Relaxed crystal structures

HfCo6Ge6 (P6/mmm), relaxed in r2SCAN:
{"group": "P6/mmm", "cell": {"a": 5.006, "c": 7.681}, "sites": [["Hf", "1a", 0, 0, 0], ["Co", "6i", 0.5, 0, 0.2498], ["Ge", "2c", "1/3", "2/3", 0], ["Ge", "2d", "1/3", "2/3", 0.5], ["Ge", "2e", 0, 0, 0.34]]}

HfCo6Ga6 (Immm), relaxed in r2SCAN:
{"group": "Immm", "cell": {"a": 8.294, "b": 8.437, "c": 4.929}, "sites": [["Hf", "2a", 0, 0, 0], ["Co", "8k", 0.25, 0.25, 0.25], ["Co", "4f", 0.2617, 0.5, 0], ["Ga", "4e", 0.3405, 0, 0], ["Ga", "4g", 0, 0.344, 0], ["Ga", "4h", 0, 0.1829, 0.5]]}

HfFe6Ga6 (Immm), relaxed in r2SCAN:
{"group": "Immm", "cell": {"a": 8.441, "b": 8.554, "c": 4.982}, "sites": [["Hf", "2a", 0, 0, 0], ["Fe", "8k", 0.25, 0.25, 0.25], ["Fe", "4f", 0.2585, 0.5, 0], ["Ga", "4e", 0.3312, 0, 0], ["Ga", "4g", 0, 0.3424, 0], ["Ga", "4h", 0, 0.1792, 0.5]]}

HfFe6Be6 (Immm), relaxed in r2SCAN:
{"group": "Immm", "cell": {"a": 7.93, "b": 7.794, "c": 4.411}, "sites": [["Hf", "2a", 0, 0, 0], ["Be", "8k", 0.25, 0.25, 0.25], ["Be", "4f", 0.2677, 0.5, 0], ["Fe", "4e", 0.3561, 0, 0], ["Fe", "4g", 0, 0.3521, 0], ["Fe", "4h", 0, 0.2011, 0.5]]}

HfCo6Be6 (Immm), relaxed in r2SCAN:
{"group": "Immm", "cell": {"a": 7.595, "b": 7.922, "c": 4.578}, "sites": [["Hf", "2a", 0, 0, 0], ["Co", "8k", 0.25, 0.25, 0.25], ["Co", "4f", 0.2742, 0.5, 0], ["Be", "4e", 0.3472, 0, 0], ["Be", "4g", 0, 0.3537, 0], ["Be", "4h", 0, 0.2242, 0.5]]}

HfCr6Be6 (Immm), relaxed in r2SCAN:
{"group": "Immm", "cell": {"a": 8.174, "b": 8.029, "c": 4.594}, "sites": [["Hf", "2a", 0, 0, 0], ["Be", "8k", 0.25, 0.25, 0.25], ["Be", "4f", 0.2662, 0.5, 0], ["Cr", "4e", 0.356, 0, 0], ["Cr", "4g", 0, 0.3518, 0], ["Cr", "4h", 0, 0.1929, 0.5]]}

HfCr6Be6 (Immm), no spin, relaxed in r2SCAN:
{"group": "Immm", "cell": {"a": 7.985, "b": 7.746, "c": 4.473}, "sites": [["Hf", "2a", 0, 0, 0], ["Be", "8k", 0.25, 0.25, 0.25], ["Be", "4f", 0.2689, 0.5, 0], ["Cr", "4e", 0.3723, 0, 0], ["Cr", "4g", 0, 0.3584, 0], ["Cr", "4h", 0, 0.2054, 0.5]]}

HfCo6Be6 (C2/m), relaxed in r2SCAN:
{"group": "C2/m", "cell": {"a": 8.925, "b": 7.798, "c": 4.313, "beta": 118.81}, "sites": [["Hf", "2a", 0, 0, 0], ["Co", "4e", 0.25, 0.25, 0], ["Be", "4f", 0.25, 0.25, 0.5], ["Co", "4i", 0.3534, 0, 0.3525], ["Co", "4g", 0, 0.3529, 0], ["Be", "4i", 0.228, 0, 0.7233], ["Be", "4h", 0, 0.2276, 0.5]]}

HfBe6B6 (R-3m), relaxed in r2SCAN:
{"group": "R-3m", "cell": {"a": 5.191, "c": 15.6}, "sites": [["Hf", "3a", 0, 0, 0], ["B", "18g", 0.3356, 0, 0.5], ["Be", "18h", 0.16, 0.84, 0.3956]]}

HfFe6Be6 (C2/m), relaxed in r2SCAN:
{"group": "C2/m", "cell": {"a": 9.034, "b": 7.865, "c": 4.415, "beta": 119.41}, "sites": [["Hf", "2a", 0, 0, 0], ["Fe", "4e", 0.25, 0.25, 0], ["Be", "4f", 0.25, 0.25, 0.5], ["Fe", "4i", 0.353, 0, 0.3632], ["Fe", "4g", 0, 0.3531, 0], ["Be", "4i", 0.2245, 0, 0.7272], ["Be", "4h", 0, 0.2277, 0.5]]}

HfMn6Be6 (C2/m), relaxed in r2SCAN:
{"group": "C2/m", "cell": {"a": 9.18, "b": 8.03, "c": 4.55, "beta": 119.24}, "sites": [["Hf", "2a", 0, 0, 0], ["Mn", "4e", 0.25, 0.25, 0], ["Be", "4f", 0.25, 0.25, 0.5], ["Mn", "4i", 0.3532, 0, 0.3634], ["Mn", "4g", 0, 0.3502, 0], ["Be", "4i", 0.2126, 0, 0.7083], ["Be", "4h", 0, 0.2131, 0.5]]}

HfNi6Be6 (C2/m), relaxed in r2SCAN:
{"group": "C2/m", "cell": {"a": 9.063, "b": 7.743, "c": 4.312, "beta": 120.69}, "sites": [["Hf", "2a", 0, 0, 0], ["Ni", "4e", 0.25, 0.25, 0], ["Be", "4f", 0.25, 0.25, 0.5], ["Ni", "4i", 0.3485, 0, 0.3864], ["Ni", "4g", 0, 0.3436, 0], ["Be", "4i", 0.2403, 0, 0.7571], ["Be", "4h", 0, 0.2376, 0.5]]}
